Relaxed crystal structures

YMgSb (I4/mmm), relaxed in r2SCAN+rVV10:
{"group": "I4/mmm", "cell": {"a": 4.35, "c": 15.7}, "sites": [["Y", "4e", 0, 0, 0.1702], ["Mg", "4c", 0, 0.5, 0], ["Sb", "4e", 0, 0, 0.3649]]}

TmMgGa (P-62m), relaxed in r2SCAN+rVV10:
{"group": "P-62m", "cell": {"a": 7.131, "c": 4.361}, "sites": [["Tm", "3f", 0.4281, 0, 0], ["Mg", "3g", 0.7565, 0, 0.5], ["Ga", "1a", 0, 0, 0], ["Ga", "2d", "1/3", "2/3", 0.5]]}

TmMgZn (P-62m), relaxed in r2SCAN+rVV10:
{"group": "P-62m", "cell": {"a": 7.465, "c": 3.991}, "sites": [["Tm", "3f", 0.4142, 0, 0], ["Mg", "3g", 0.7523, 0, 0.5], ["Zn", "1a", 0, 0, 0], ["Zn", "2d", "1/3", "2/3", 0.5]]}

DyMgSn (I4/mmm), relaxed in r2SCAN+rVV10:
{"group": "I4/mmm", "cell": {"a": 4.365, "c": 15.786}, "sites": [["Dy", "4e", 0, 0, 0.1664], ["Mg", "4c", 0, 0.5, 0], ["Sn", "4e", 0, 0, 0.3637]]}

LaMgGa (P-62m), relaxed in r2SCAN+rVV10:
{"group": "P-62m", "cell": {"a": 7.55, "c": 4.617}, "sites": [["La", "3f", 0.4238, 0, 0], ["Mg", "3g", 0.759, 0, 0.5], ["Ga", "1a", 0, 0, 0], ["Ga", "2d", "1/3", "2/3", 0.5]]}

SmMgTl (P-62m), relaxed in r2SCAN+rVV10:
{"group": "P-62m", "cell": {"a": 7.593, "c": 4.676}, "sites": [["Sm", "3f", 0.4276, 0, 0], ["Mg", "3g", 0.7575, 0, 0.5], ["Tl", "1a", 0, 0, 0], ["Tl", "2d", "1/3", "2/3", 0.5]]}

CaMgPd (Pnma), relaxed in r2SCAN+rVV10:
{"group": "Pnma", "cell": {"a": 7.33, "b": 4.293, "c": 8.424}, "sites": [["Ca", "4c", 0.0302, 0.25, 0.1755], ["Mg", "4c", 0.1389, 0.25, 0.5615], ["Pd", "4c", 0.2709, 0.25, 0.8747]]}

CaMgSi (Pnma), relaxed in r2SCAN+rVV10:
{"group": "Pnma", "cell": {"a": 7.451, "b": 4.416, "c": 8.253}, "sites": [["Ca", "4c", 0.0188, 0.25, 0.1811], ["Mg", "4c", 0.1435, 0.25, 0.564], ["Si", "4c", 0.2707, 0.25, 0.8859]]}

PrMgRh (Pnma), relaxed in r2SCAN+rVV10:
{"group": "Pnma", "cell": {"a": 7.231, "b": 4.182, "c": 8.682}, "sites": [["Pr", "4c", 0.0377, 0.25, 0.1795], ["Mg", "4c", 0.1327, 0.25, 0.5567], ["Rh", "4c", 0.2541, 0.25, 0.8749]]}

MgCuSb (F-43m), relaxed in r2SCAN+rVV10:
{"group": "F-43m", "cell": {"a": 6.163}, "sites": [["Mg", "4a", 0, 0, 0], ["Cu", "4c", 0.25, 0.25, 0.25], ["Sb", "4b", 0.5, 0.5, 0.5]]}

CeMgPt (P-62m), relaxed in r2SCAN+rVV10:
{"group": "P-62m", "cell": {"a": 7.552, "c": 4.081}, "sites": [["Ce", "3f", 0.416, 0, 0], ["Mg", "3g", 0.763, 0, 0.5], ["Pt", "1a", 0, 0, 0], ["Pt", "2d", "1/3", "2/3", 0.5]]}
